Relaxed structures from a DFT study of Ge on P's site at the P core of the 30° Shockley partial in InP (F-43m)

They can include metastable forms and reference structures, such as a clean host or a free molecule. Learned potentials proposed many of the starting structures, and made any amorphous part.

The defect in the dipole's cell (GeIn288P287, charge -1), relaxed in r2SCAN:
576
Lattice="22.3452 -20.4671 0.9988 21.172 20.4671 -0.9253 0 0 16.707" pbc="T T T"
P 13.006 9.793 -0.407
In 27.55 7.217 -0.255
P 27.514 9.772 -0.255
In 15.435 10.632 -0.276
In 29.91 10.644 -0.338
P 17.898 6.39 -0.229
P 25.143 6.372 -0.195
In 20.315 7.229 -0.192
P 20.287 9.785 -0.206
In 22.701 10.632 -0.202
P 15.468 13.194 -0.248
P 22.703 13.188 -0.16
In 17.892 14.043 -0.17
In 25.111 14.044 -0.197
In 25.218 3.818 -0.136
P 17.966 16.6 -0.075
P 25.145 16.598 -0.113
In 20.391 17.47 -0.053
In 15.856 0.434 0.049
In 22.94 0.414 0.024
P 13.529 -0.465 0.133
In 27.996 -2.979 0.235
In 13.523 -3.015 0.298
P 30.529 -7.226 0.391
P 32.975 -3.741 0.368
In 11.184 -6.564 0.497
In 32.949 -6.321 0.483
P 11.217 -4.066 0.494
P 8.741 -7.287 0.621
In 6.37 -2.985 0.724
In 35.416 -2.928 0.85
P 6.386 -0.424 0.884
In 4.06 0.463 1.012
P 42.958 -0.439 1.105
In 40.566 0.424 1.17
P 35.618 -0.397 1.281
P 4.4 3.005 1.252
In 6.851 3.846 1.312
P 6.917 6.404 1.427
In 35.926 3.883 1.52
P 35.971 6.433 1.56
In 9.361 7.205 1.611
P 9.973 -0.637 1.713
P 11.886 2.916 1.705
P 33.521 3.125 1.69
In 31.147 7.285 1.704
P 31.131 9.828 1.733
In 11.795 10.674 1.663
In 14.292 3.818 1.833
P 14.243 6.381 1.759
P 28.763 6.384 1.828
In 16.666 7.226 1.848
P 16.654 9.786 1.823
In 26.315 10.63 1.839
In 28.826 3.825 1.888
P 21.527 6.378 1.903
In 23.938 7.225 1.893
P 23.906 9.781 1.884
In 19.074 10.633 1.88
P 19.093 13.191 1.921
P 26.31 13.184 1.876
In 21.509 14.046 1.937
P 31.263 -0.455 1.978
P 19.186 2.977 1.952
P 26.428 2.969 1.957
In 21.597 3.823 1.968
P 21.569 16.603 2.031
In 23.984 17.469 1.999
P 24.177 -0.441 2.11
In 12.236 0.396 2.146
In 19.355 0.427 2.139
In 26.576 0.415 2.071
P 16.964 -0.426 2.196
P 19.528 -17.483 2.3
In 21.935 -16.619 2.253
P 22.006 -14.06 2.337
In 24.423 -13.21 2.343
In 21.993 -6.391 2.34
P 21.928 -3.836 2.263
In 17.095 -2.979 2.302
In 24.34 -2.992 2.27
In 33.507 0.658 2.332
In 17.2 -13.193 2.399
P 17.202 -10.639 2.427
P 24.445 -10.65 2.373
In 19.609 -9.792 2.377
In 26.865 -9.805 2.417
P 19.582 -7.237 2.359
P 26.855 -7.245 2.385
P 14.704 -3.846 2.405
P 29.232 -3.838 2.356
In 31.652 -2.952 2.393
In 14.749 -6.4 2.451
In 29.278 -6.395 2.46
In 9.975 -3.085 2.484
P 31.727 -10.683 2.56
In 12.378 -9.828 2.572
P 12.362 -7.285 2.618
P 34.163 -7.217 2.599
In 7.539 -6.426 2.713
In 36.598 -6.399 2.828
P 7.566 -3.88 2.772
In 7.856 0.414 2.818
P 36.659 -3.84 2.92
In 39.106 -3.009 3.019
P 2.959 -0.438 3.115
P 39.368 -0.46 3.24
In 0.578 0.436 3.169
In 36.978 0.371 3.351
P 8.126 2.932 3.38
P 37.098 2.954 3.572
In 10.585 3.719 3.729
P 10.583 6.309 3.723
In 34.776 7.262 3.667
In 32.38 3.984 3.806
P 32.345 6.512 3.797
In 12.998 7.21 3.829
P 13.005 9.786 3.77
In 29.928 10.661 3.832
P 17.887 6.374 3.949
In 27.558 7.238 3.917
P 27.526 9.793 3.919
In 15.43 10.635 3.901
P 15.456 13.199 3.929
P 15.525 2.968 3.963
P 30.036 2.966 3.964
In 17.949 3.815 4.023
In 25.219 3.824 4.037
P 25.153 6.38 3.978
In 20.306 7.222 3.985
P 20.288 9.781 3.969
In 22.703 10.635 3.975
P 22.718 13.194 4.014
In 17.881 14.041 4.011
In 25.13 14.055 3.978
In 30.123 0.387 4.106
P 22.817 2.972 4.063
P 17.944 16.598 4.114
P 25.195 16.615 4.062
In 20.366 17.464 4.128
P 27.733 -0.451 4.197
P 20.591 -0.437 4.212
In 15.668 0.422 4.242
In 22.981 0.42 4.191
P 23.126 -17.472 4.341
In 25.549 -16.611 4.345
In 20.719 -2.989 4.348
In 18.316 -16.63 4.398
P 25.627 -14.052 4.438
In 20.796 -13.209 4.431
P 23.207 -7.242 4.436
P 18.32 -3.841 4.381
P 25.563 -3.845 4.378
In 27.983 -2.994 4.419
P 13.24 -0.436 4.374
P 18.389 -14.067 4.474
In 28.052 -13.202 4.505
P 20.812 -10.649 4.464
P 28.089 -10.639 4.52
In 16.002 -9.799 4.528
In 23.226 -9.8 4.458
P 15.976 -7.249 4.52
In 18.377 -6.394 4.451
In 25.626 -6.401 4.462
P 32.989 -3.73 4.542
In 13.477 -2.987 4.477
P 13.606 -10.665 4.626
In 30.519 -9.796 4.628
P 30.532 -7.221 4.567
In 11.121 -6.364 4.675
In 32.952 -6.313 4.658
P 11.064 -3.782 4.694
P 8.735 -7.256 4.796
In 6.442 -2.995 4.9
In 35.456 -2.972 5.02
P 6.729 -0.434 5.003
In 4.292 0.427 5.142
In 33.593 0.65 5.13
P 42.874 -0.443 5.298
In 40.487 0.427 5.375
P 4.443 2.985 5.416
P 35.838 -0.474 5.484
In 6.885 3.817 5.462
P 6.93 6.382 5.586
In 35.953 3.889 5.678
P 35.981 6.436 5.742
In 9.364 7.204 5.781
In 11.794 10.672 5.837
P 11.836 2.883 5.917
P 33.565 3.1 5.863
P 14.228 6.357 5.941
In 31.141 7.298 5.902
P 31.129 9.84 5.914
In 14.268 3.789 6.026
In 28.816 3.832 6.03
P 28.758 6.391 6
In 16.655 7.214 6.024
P 16.649 9.776 5.996
In 26.313 10.624 6.016
P 19.191 2.975 6.124
P 26.42 2.971 6.13
In 21.602 3.822 6.142
P 21.528 6.377 6.077
In 23.939 7.222 6.066
P 23.904 9.778 6.059
In 19.071 10.626 6.055
P 19.096 13.185 6.092
P 26.302 13.177 6.06
In 21.512 14.045 6.107
P 31.47 -0.383 6.181
P 21.575 16.603 6.195
In 23.988 17.479 6.158
P 16.978 -0.438 6.288
P 24.154 -0.444 6.303
In 19.368 0.425 6.272
In 26.542 0.417 6.272
In 21.92 -16.615 6.433
P 19.51 -17.481 6.479
P 21.998 -14.056 6.516
In 24.413 -13.198 6.522
P 19.583 -7.237 6.544
In 21.993 -6.393 6.522
P 14.714 -3.86 6.537
P 21.927 -3.839 6.45
P 29.258 -3.814 6.53
In 17.103 -2.99 6.457
In 24.338 -2.994 6.453
In 17.208 -13.191 6.576
P 17.205 -10.637 6.613
P 24.444 -10.64 6.55
In 19.611 -9.792 6.558
In 26.867 -9.794 6.598
P 26.864 -7.233 6.563
In 14.76 -6.413 6.607
In 29.289 -6.377 6.635
In 31.681 -2.907 6.569
In 12.108 0.396 6.56
P 31.727 -10.686 6.734
In 12.379 -9.83 6.705
P 12.365 -7.285 6.702
P 34.16 -7.219 6.775
In 7.532 -6.447 6.906
In 9.933 -3.105 6.915
In 36.594 -6.404 7.017
P 7.53 -3.901 6.997
P 36.645 -3.847 7.128
In 39.084 -2.996 7.208
P 3.001 -0.425 7.194
In 7.683 0.442 7.232
In 0.607 0.436 7.281
P 39.303 -0.444 7.463
In 36.914 0.451 7.606
P 8.089 2.965 7.582
P 9.935 -0.632 7.749
P 37.098 3.004 7.764
In 34.764 7.272 7.841
In 10.562 3.739 7.938
P 10.573 6.322 7.903
P 13.005 9.789 7.946
In 32.365 3.901 7.953
P 32.354 6.453 7.961
In 12.995 7.213 8.008
In 29.911 10.645 8.014
P 15.554 2.974 8.138
P 29.999 2.999 8.128
P 17.895 6.387 8.124
In 27.551 7.22 8.098
P 20.286 9.783 8.146
P 27.515 9.776 8.098
In 15.433 10.629 8.077
P 15.466 13.191 8.104
In 30.179 0.452 8.211
P 22.814 2.968 8.242
In 17.966 3.834 8.195
In 25.22 3.82 8.217
P 25.145 6.375 8.157
In 20.313 7.227 8.161
In 22.7 10.63 8.152
P 22.702 13.186 8.193
In 17.89 14.041 8.182
In 25.109 14.038 8.158
P 25.132 16.593 8.242
P 27.786 -0.435 8.344
P 17.963 16.598 8.277
In 20.387 17.469 8.298
P 20.543 -0.432 8.394
In 15.859 0.439 8.39
In 22.944 0.415 8.377
P 23.136 -17.474 8.505
In 25.562 -16.615 8.503
In 20.703 -2.985 8.525
P 13.523 -0.482 8.495
In 18.327 -16.619 8.584
P 25.63 -14.056 8.602
In 20.798 -13.204 8.612
P 20.817 -10.646 8.643
In 23.23 -9.796 8.637
P 23.215 -7.238 8.614
In 18.364 -6.39 8.63
In 25.632 -6.391 8.638
P 18.299 -3.834 8.562
P 25.577 -3.835 8.554
In 13.552 -3.038 8.649
In 27.997 -2.979 8.588
P 18.392 -14.059 8.656
In 28.06 -13.221 8.669
P 28.09 -10.654 8.691
In 15.987 -9.797 8.706
P 15.959 -7.241 8.702
P 30.528 -7.226 8.744
P 32.974 -3.741 8.721
P 13.58 -10.641 8.798
In 30.516 -9.8 8.802
In 11.181 -6.571 8.839
In 32.948 -6.321 8.836
P 11.23 -4.056 8.847
P 8.739 -7.282 8.977
In 6.353 -3.005 9.096
In 35.415 -2.929 9.203
P 6.394 -0.441 9.228
In 4.06 0.468 9.352
P 42.95 -0.44 9.452
In 40.56 0.424 9.521
P 35.617 -0.398 9.636
P 4.408 3.005 9.604
In 6.866 3.83 9.666
P 6.921 6.391 9.774
In 35.926 3.882 9.874
P 35.97 6.433 9.914
P 9.976 -0.643 9.995
P 33.52 3.125 10.044
In 9.359 7.209 9.966
In 11.795 10.674 10.015
P 11.891 2.919 10.068
P 14.244 6.382 10.114
In 31.147 7.284 10.056
P 31.132 9.827 10.084
In 14.301 3.822 10.196
In 28.827 3.824 10.241
P 28.763 6.384 10.18
In 16.668 7.226 10.204
In 23.938 7.225 10.246
P 16.654 9.786 10.176
P 23.906 9.781 10.237
In 19.074 10.632 10.234
In 26.315 10.63 10.194
P 26.308 13.185 10.232
P 31.263 -0.455 10.332
P 19.187 2.977 10.303
P 26.428 2.969 10.31
In 21.598 3.823 10.32
P 21.527 6.378 10.256
P 19.092 13.19 10.274
In 21.507 14.045 10.29
In 26.577 0.415 10.425
P 21.563 16.602 10.383
In 23.976 17.469 10.357
P 16.957 -0.426 10.537
P 24.178 -0.441 10.464
In 12.25 0.405 10.504
In 19.351 0.427 10.486
In 21.933 -16.618 10.605
P 21.929 -3.836 10.619
In 24.341 -2.991 10.625
P 19.526 -17.483 10.654
P 22.004 -14.059 10.691
In 24.42 -13.208 10.696
P 24.443 -10.648 10.726
In 19.609 -9.792 10.732
P 19.583 -7.237 10.715
P 26.855 -7.243 10.738
In 21.993 -6.391 10.695
P 29.232 -3.838 10.71
In 17.102 -2.98 10.653
In 31.652 -2.952 10.747
In 33.507 0.659 10.687
In 17.2 -13.193 10.754
P 17.202 -10.639 10.783
In 26.864 -9.802 10.769
In 14.754 -6.405 10.802
In 29.278 -6.395 10.813
P 14.712 -3.849 10.764
In 9.972 -3.114 10.837
P 31.726 -10.681 10.911
In 12.38 -9.832 10.917
P 12.366 -7.288 10.955
P 34.163 -7.217 10.952
In 7.538 -6.43 11.077
P 7.56 -3.881 11.137
In 36.598 -6.399 11.18
In 7.814 0.426 11.172
P 36.658 -3.84 11.273
In 39.106 -3.009 11.372
P 2.951 -0.438 11.447
In 0.571 0.437 11.512
P 39.368 -0.46 11.593
In 36.978 0.371 11.705
P 8.142 2.933 11.738
P 37.097 2.955 11.927
In 34.775 7.265 12.02
In 10.608 3.735 12.104
P 10.584 6.321 12.074
P 32.345 6.512 12.15
P 13.007 9.792 12.123
In 32.379 3.984 12.16
In 13.002 7.217 12.185
In 29.926 10.654 12.185
P 15.535 2.975 12.319
P 30.035 2.966 12.317
P 17.892 6.378 12.303
P 25.152 6.378 12.332
In 20.309 7.224 12.339
In 27.557 7.235 12.27
P 20.288 9.782 12.323
P 27.524 9.788 12.273
In 15.432 10.639 12.254
In 22.702 10.635 12.329
P 15.456 13.202 12.282
In 25.126 14.054 12.336
P 22.816 2.971 12.416
In 17.956 3.819 12.377
In 25.218 3.822 12.39
P 22.716 13.194 12.367
In 17.882 14.043 12.364
P 25.189 16.614 12.415
In 22.976 0.419 12.543
In 30.123 0.387 12.46
P 17.945 16.6 12.467
In 20.366 17.465 12.482
P 27.732 -0.452 12.551
P 20.584 -0.436 12.562
In 15.669 0.426 12.588
P 23.125 -17.472 12.691
In 25.548 -16.609 12.696
P 18.316 -3.838 12.738
P 25.563 -3.845 12.733
In 20.716 -2.988 12.702
P 13.248 -0.426 12.719
In 18.315 -16.629 12.752
P 18.388 -14.066 12.829
P 25.627 -14.05 12.787
In 20.796 -13.208 12.786
P 20.812 -10.648 12.819
In 23.226 -9.799 12.812
P 23.207 -7.241 12.791
In 18.374 -6.392 12.806
In 25.626 -6.4 12.817
In 13.469 -2.981 12.83
In 27.983 -2.994 12.773
In 28.052 -13.201 12.851
P 28.089 -10.638 12.868
In 16 -9.797 12.883
P 15.973 -7.247 12.877
P 30.533 -7.22 12.92
P 32.99 -3.729 12.896
P 13.603 -10.662 12.978
In 30.519 -9.794 12.981
In 11.123 -6.382 13.017
In 32.953 -6.312 13.011
P 11.071 -3.813 13.027
P 8.734 -7.266 13.152
In 6.438 -2.994 13.277
P 6.683 -0.429 13.34
In 35.457 -2.971 13.374
In 4.264 0.433 13.482
In 33.594 0.652 13.486
P 42.878 -0.442 13.648
In 40.49 0.428 13.727
P 35.839 -0.473 13.839
P 4.437 2.989 13.765
In 6.878 3.83 13.815
P 6.929 6.395 13.931
In 35.952 3.892 14.032
P 35.979 6.44 14.096
In 9.366 7.207 14.138
P 33.565 3.102 14.217
In 11.795 10.676 14.191
P 11.874 2.922 14.256
P 14.242 6.382 14.295
In 31.14 7.297 14.256
P 16.655 9.788 14.349
P 31.128 9.837 14.268
In 14.283 3.817 14.38
In 28.814 3.83 14.384
P 21.526 6.375 14.432
P 28.757 6.389 14.354
In 16.665 7.228 14.378
In 23.937 7.218 14.42
P 23.899 9.772 14.413
In 19.076 10.632 14.409
In 26.307 10.614 14.371
P 19.098 13.19 14.446
P 26.291 13.162 14.414
P 31.47 -0.383 14.535
P 19.191 2.976 14.48
P 26.418 2.969 14.484
In 21.601 3.82 14.497
In 21.514 14.048 14.462
P 21.577 16.606 14.549
In 23.99 17.481 14.516
P 16.971 -0.433 14.641
In 19.361 0.424 14.624
In 26.539 0.416 14.625
P 24.149 -0.445 14.656
P 19.51 -17.48 14.831
In 21.921 -16.615 14.786
P 21.924 -3.838 14.805
In 17.09 -2.985 14.811
In 24.335 -2.995 14.806
P 22 -14.056 14.868
In 17.207 -13.189 14.93
In 24.415 -13.199 14.875
P 24.446 -10.64 14.903
In 19.609 -9.79 14.913
P 19.579 -7.235 14.899
P 26.865 -7.233 14.915
In 21.99 -6.392 14.876
P 14.701 -3.851 14.895
P 29.259 -3.814 14.883
In 31.682 -2.907 14.923
In 12.065 0.406 14.885
P 17.202 -10.635 14.968
In 26.868 -9.795 14.95
In 14.751 -6.403 14.962
In 29.29 -6.377 14.989
P 31.729 -10.682 15.087
In 12.377 -9.827 15.059
P 12.36 -7.285 15.058
P 34.161 -7.216 15.129
In 9.939 -3.088 15.241
In 7.519 -6.459 15.261
P 7.535 -3.931 15.347
In 36.596 -6.402 15.371
P 36.647 -3.845 15.481
In 39.086 -2.994 15.562
P 3 -0.423 15.552
In 0.609 0.435 15.636
In 7.655 0.472 15.566
P 39.309 -0.442 15.817
P 8.06 3.002 15.936
Ge 9.918 -0.606 16.004
In 36.918 0.451 15.96
P 37.099 3.006 16.116
In 34.763 7.277 16.196
In 10.552 3.727 16.268
In 32.365 3.902 16.308
P 10.575 6.319 16.256
P 32.353 6.454 16.316
In 12.993 7.217 16.36
P 15.559 2.975 16.491
P 29.999 3 16.482
In 30.178 0.453 16.564
P 22.812 2.967 16.597
In 17.965 3.836 16.55
P 20.538 -0.431 16.748
P 27.785 -0.435 16.697
P 23.135 -17.474 16.858
In 18.329 -16.619 16.938
In 25.56 -16.615 16.857
P 18.291 -3.831 16.915
P 25.576 -3.837 16.907
In 20.697 -2.984 16.879
P 18.393 -14.059 17.009
P 25.632 -14.055 16.955
In 20.8 -13.205 16.966
In 28.062 -13.219 17.021
P 28.091 -10.652 17.044
P 20.818 -10.646 16.995
In 23.231 -9.796 16.991
P 23.215 -7.239 16.967
In 18.358 -6.386 16.984
In 25.632 -6.393 16.992
In 15.983 -9.792 17.06
P 15.952 -7.236 17.055
P 13.576 -10.636 17.156
In 30.518 -9.801 17.157
